Relaxed structures: P4/nmm ThOSe(001) on Fddd Ag2SO4(111)

5 cells of ThOSe(001) on 2 of Ag2SO4(111), with [110] along [1-10]; the film is strained by +2.5% and −4.7% in the plane and +1.7% along its normal. The learned potential PET-MAD placed the film on the substrate, for up to three pairs of terminations. DFT then relaxed up to 6 Å on each side of the interface, with the rest of the substrate held and the rest of the film rigid, and the same atoms of each slab alone.

The interface (32 Ag, 104 O, 16 S, 40 Se and 40 Th atoms), relaxed in r2SCAN+rVV10:
232
Lattice="5.841 0 0 2.8542 13.5786 0 0 0 60.48" pbc="T T F"
O 5.578 0.967 7.288
Ag 1.627 2.108 7.338
O 7.005 7.757 7.288
Ag 3.054 8.898 7.338
O 3.857 2.684 7.547
O 5.284 9.473 7.547
S 4.5 1.468 8.152
O 1.039 4.238 8.219
Ag 4.526 4.85 8.186
S 5.927 8.258 8.152
O 2.466 11.027 8.219
Ag 5.953 11.639 8.186
O 3.435 0.432 8.295
O 4.862 7.221 8.295
O 5.037 1.824 9.505
O 2.634 5.598 9.456
O 6.464 8.613 9.505
O 4.061 12.387 9.456
S 1.538 4.608 9.558
S 2.965 11.397 9.558
Ag 1.681 1.051 9.965
Ag 3.108 7.841 9.965
O 2.076 3.402 10.273
O 3.503 10.192 10.273
O 6.255 5.173 10.357
O 7.682 11.962 10.357
Ag 4.43 3.867 10.959
Ag 5.856 10.656 10.959
Ag 4.33 0.468 11.393
Ag 5.757 7.258 11.393
O 1.024 1.08 12.245
O 2.451 7.869 12.245
O 3.959 5.957 12.407
O 5.386 12.746 12.407
Ag 1.468 3.375 12.687
Ag 2.895 10.164 12.687
O 3.944 2.416 12.776
O 5.371 9.205 12.776
O 1.616 5.732 12.973
S 2.788 6.642 13.008
O 3.043 12.521 12.973
S 4.215 13.431 13.008
S 4.281 2.783 14.174
O 5.453 3.694 14.208
S 5.708 9.573 14.174
O 6.88 10.483 14.208
O 1.698 0.22 14.405
O 3.125 7.01 14.405
Ag 5.601 6.051 14.494
Ag 7.029 12.84 14.494
O 3.11 3.468 14.774
O 4.537 10.258 14.774
O 4.618 1.556 14.937
O 6.045 8.345 14.937
Ag 1.254 2.192 15.66
Ag 2.681 8.981 15.66
Ag 2.961 5.378 16.185
Ag 4.388 12.167 16.185
O 5.438 6.014 16.909
O 6.865 12.803 16.909
O 1.105 4.101 17.071
O 2.532 10.891 17.071
O 1.09 0.56 17.44
Ag 4.455 1.519 17.351
O 2.517 7.349 17.44
Ag 5.882 8.309 17.351
O 4.603 3.876 17.637
O 6.03 10.665 17.637
S 5.775 4.786 17.672
S 7.202 11.576 17.672
S 1.427 0.928 18.838
S 2.854 7.717 18.838
O 2.599 1.838 18.872
O 4.026 8.627 18.872
O 6.112 5.154 19.069
O 7.539 11.943 19.069
Ag 2.747 4.195 19.158
Ag 4.174 10.984 19.158
O 6.096 1.613 19.438
O 7.524 8.402 19.438
O 3.189 6.504 19.642
O 4.634 13.261 19.58
Ag 4.264 0.195 20.407
Ag 5.593 6.964 20.518
Ag 6.137 3.676 20.911
Ag 7.566 10.356 20.879
O 4.18 2.297 21.22
O 3.053 4.398 21.525
O 4.416 11.142 21.523
O 5.635 9.061 21.566
Ag 4.433 13.507 21.869
Ag 2.416 6.734 21.984
S 3.238 3.034 22.082
O 1.916 2.353 22.16
O 3.292 9.158 22.339
S 4.603 9.865 22.266
O 4.665 6.568 22.867
O 5.702 0.745 23.163
O 6.405 4.915 23.18
O 6.305 13.429 23.333
O 3.828 3.119 23.447
O 5.106 10.151 23.641
O 8.225 11.974 23.572
S 5.75 6.136 23.752
S 7.684 13.323 23.819
O 6.809 7.179 23.862
Ag 6.292 2.757 24.227
Ag 7.397 9.506 24.268
Ag 2.791 4.624 24.561
Ag 4.65 12.08 24.624
O 5.187 5.798 25.098
O 4.846 0.057 25.292
Se 1.988 0.206 26.47
Se 5.031 2.951 26.498
Se 4.871 8.47 26.525
Se 7.791 10.894 26.489
Se 2.041 5.702 26.602
Th 4.933 0.17 27.637
Th 4.947 5.711 27.651
Th 2.007 2.938 27.834
Th 2.001 8.376 27.9
Th 4.888 11.06 27.878
O 0.58 1.562 29.104
O 3.475 1.561 29.071
O 3.492 4.281 29.099
O 6.418 4.291 29.121
O 6.376 6.987 29.121
O 3.401 12.429 29.107
O 6.352 12.431 29.108
O 3.477 6.996 29.152
O 3.432 9.727 29.201
O 6.362 9.721 29.2
Th 2.023 0.219 30.449
Th 4.942 2.931 30.407
Th 2.019 5.633 30.471
Th 4.913 8.336 30.496
Th 7.811 11.102 30.505
Se 4.953 0.212 31.722
Se 2.019 2.928 31.722
Se 4.926 5.644 31.722
Se 1.992 8.359 31.722
Se 4.899 11.075 31.722
Se 2.033 0.212 33.686
Se 4.94 2.928 33.686
Se 2.006 5.644 33.686
Se 4.913 8.359 33.686
Se 7.821 11.075 33.686
Th 4.952 0.211 34.941
Th 2.018 2.927 34.941
Th 4.925 5.643 34.941
Th 1.991 8.358 34.941
Th 4.899 11.074 34.941
O 0.563 1.571 36.284
O 3.484 1.571 36.287
O 3.471 4.286 36.284
O 6.392 4.286 36.287
O 3.458 7.002 36.287
O 6.378 7.002 36.284
O 3.444 9.718 36.284
O 6.365 9.718 36.287
O 3.431 12.434 36.287
O 6.351 12.434 36.284
Th 2.032 0.213 37.63
Th 4.939 2.929 37.63
Th 2.005 5.644 37.63
Th 4.913 8.36 37.63
Th 7.82 11.076 37.63
Se 4.953 0.212 38.884
Se 2.019 2.928 38.884
Se 4.926 5.644 38.884
Se 1.992 8.359 38.884
Se 4.899 11.075 38.884
Se 2.033 0.212 40.849
Se 4.94 2.928 40.849
Se 2.006 5.644 40.849
Se 4.913 8.359 40.849
Se 7.821 11.075 40.849
Th 4.952 0.211 42.103
Th 2.018 2.927 42.103
Th 4.925 5.643 42.103
Th 1.991 8.358 42.103
Th 4.899 11.074 42.103
O 0.563 1.571 43.446
O 3.484 1.571 43.45
O 3.471 4.286 43.446
O 6.392 4.286 43.45
O 3.458 7.002 43.45
O 6.378 7.002 43.446
O 3.444 9.718 43.446
O 6.365 9.718 43.45
O 3.431 12.434 43.45
O 6.351 12.434 43.446
Th 2.032 0.213 44.792
Th 4.939 2.929 44.792
Th 2.005 5.644 44.792
Th 4.913 8.36 44.792
Th 7.82 11.076 44.792
Se 4.953 0.212 46.047
Se 2.019 2.928 46.047
Se 4.926 5.644 46.047
Se 1.992 8.359 46.047
Se 4.899 11.075 46.047
Se 2.033 0.212 48.011
Se 4.94 2.928 48.011
Se 2.006 5.644 48.011
Se 4.913 8.359 48.011
Se 7.821 11.075 48.011
Th 4.951 0.212 49.244
Th 2.017 2.927 49.244
Th 4.925 5.643 49.244
Th 1.991 8.359 49.244
Th 4.898 11.075 49.244
O 0.567 1.571 50.584
O 3.487 1.571 50.587
O 3.474 4.287 50.584
O 6.394 4.287 50.587
O 3.46 7.002 50.587
O 6.381 7.002 50.584
O 3.447 9.718 50.584
O 6.368 9.718 50.587
O 3.434 12.434 50.587
O 6.355 12.434 50.584
Th 2.032 0.214 51.898
Th 4.939 2.929 51.898
Th 2.006 5.645 51.898
Th 4.913 8.361 51.898
Th 7.82 11.077 51.898
Se 4.95 0.212 53.217
Se 2.017 2.928 53.217
Se 4.924 5.644 53.217
Se 1.99 8.36 53.217
Se 4.897 11.075 53.217

The strained slab of P4/nmm ThOSe(001) alone (40 O, 40 Se and 40 Th atoms), relaxed in r2SCAN+rVV10:
120
Lattice="5.841 0 0 2.8542 13.5786 0 0 0 40.32" pbc="T T F"
Se 2.003 0.235 6.748
Se 4.91 2.951 6.748
Se 1.976 5.667 6.747
Se 4.883 8.382 6.748
Se 7.79 11.098 6.747
Th 4.923 0.235 8.091
Th 1.989 2.951 8.091
Th 4.897 5.667 8.091
Th 1.963 8.382 8.091
Th 4.87 11.098 8.091
O 0.536 1.593 9.424
O 3.456 1.593 9.427
O 3.443 4.309 9.424
O 6.364 4.308 9.427
O 3.43 7.024 9.427
O 6.35 7.024 9.424
O 3.416 9.74 9.424
O 6.337 9.74 9.427
O 3.403 12.456 9.427
O 6.324 12.456 9.424
Th 2.002 0.235 10.765
Th 4.91 2.951 10.765
Th 1.976 5.666 10.765
Th 4.883 8.382 10.765
Th 7.79 11.098 10.765
Se 4.923 0.235 12.015
Se 1.989 2.951 12.015
Se 4.896 5.666 12.015
Se 1.963 8.382 12.015
Se 4.87 11.098 12.015
Se 2.003 0.235 13.979
Se 4.91 2.951 13.979
Se 1.976 5.667 13.979
Se 4.884 8.382 13.979
Se 7.791 11.098 13.979
Th 4.922 0.234 15.234
Th 1.988 2.95 15.234
Th 4.896 5.665 15.234
Th 1.962 8.381 15.234
Th 4.869 11.097 15.234
O 0.534 1.593 16.577
O 3.455 1.594 16.581
O 3.441 4.309 16.577
O 6.362 4.309 16.581
O 3.428 7.025 16.581
O 6.348 7.025 16.577
O 3.414 9.741 16.577
O 6.336 9.741 16.581
O 3.402 12.456 16.581
O 6.322 12.456 16.577
Th 2.002 0.236 17.923
Th 4.91 2.952 17.923
Th 1.976 5.667 17.923
Th 4.883 8.383 17.923
Th 7.79 11.099 17.923
Se 4.923 0.235 19.178
Se 1.989 2.951 19.178
Se 4.896 5.666 19.178
Se 1.963 8.382 19.178
Se 4.87 11.098 19.178
Se 2.003 0.235 21.142
Se 4.91 2.951 21.142
Se 1.976 5.667 21.142
Se 4.884 8.382 21.142
Se 7.791 11.098 21.142
Th 4.922 0.234 22.397
Th 1.988 2.95 22.397
Th 4.896 5.665 22.397
Th 1.962 8.381 22.397
Th 4.869 11.097 22.397
O 0.534 1.593 23.739
O 3.455 1.594 23.743
O 3.441 4.309 23.739
O 6.362 4.309 23.743
O 3.428 7.025 23.743
O 6.348 7.025 23.739
O 3.414 9.741 23.739
O 6.336 9.741 23.743
O 3.402 12.456 23.743
O 6.322 12.456 23.739
Th 2.002 0.236 25.085
Th 4.91 2.952 25.085
Th 1.976 5.667 25.085
Th 4.883 8.383 25.085
Th 7.79 11.099 25.085
Se 4.923 0.235 26.34
Se 1.989 2.951 26.34
Se 4.896 5.666 26.34
Se 1.963 8.382 26.34
Se 4.87 11.098 26.34
Se 2.003 0.235 28.305
Se 4.91 2.951 28.305
Se 1.976 5.667 28.305
Se 4.884 8.382 28.305
Se 7.791 11.098 28.305
Th 4.921 0.234 29.537
Th 1.988 2.95 29.537
Th 4.895 5.666 29.537
Th 1.961 8.382 29.537
Th 4.868 11.097 29.537
O 0.537 1.594 30.878
O 3.457 1.594 30.881
O 3.444 4.309 30.878
O 6.364 4.309 30.881
O 3.431 7.025 30.881
O 6.351 7.025 30.878
O 3.418 9.741 30.878
O 6.338 9.741 30.881
O 3.404 12.457 30.881
O 6.325 12.457 30.878
Th 2.002 0.236 32.191
Th 4.91 2.952 32.191
Th 1.976 5.668 32.191
Th 4.883 8.384 32.191
Th 7.79 11.099 32.191
Se 4.921 0.235 33.51
Se 1.987 2.951 33.51
Se 4.894 5.667 33.51
Se 1.961 8.382 33.51
Se 4.868 11.098 33.51
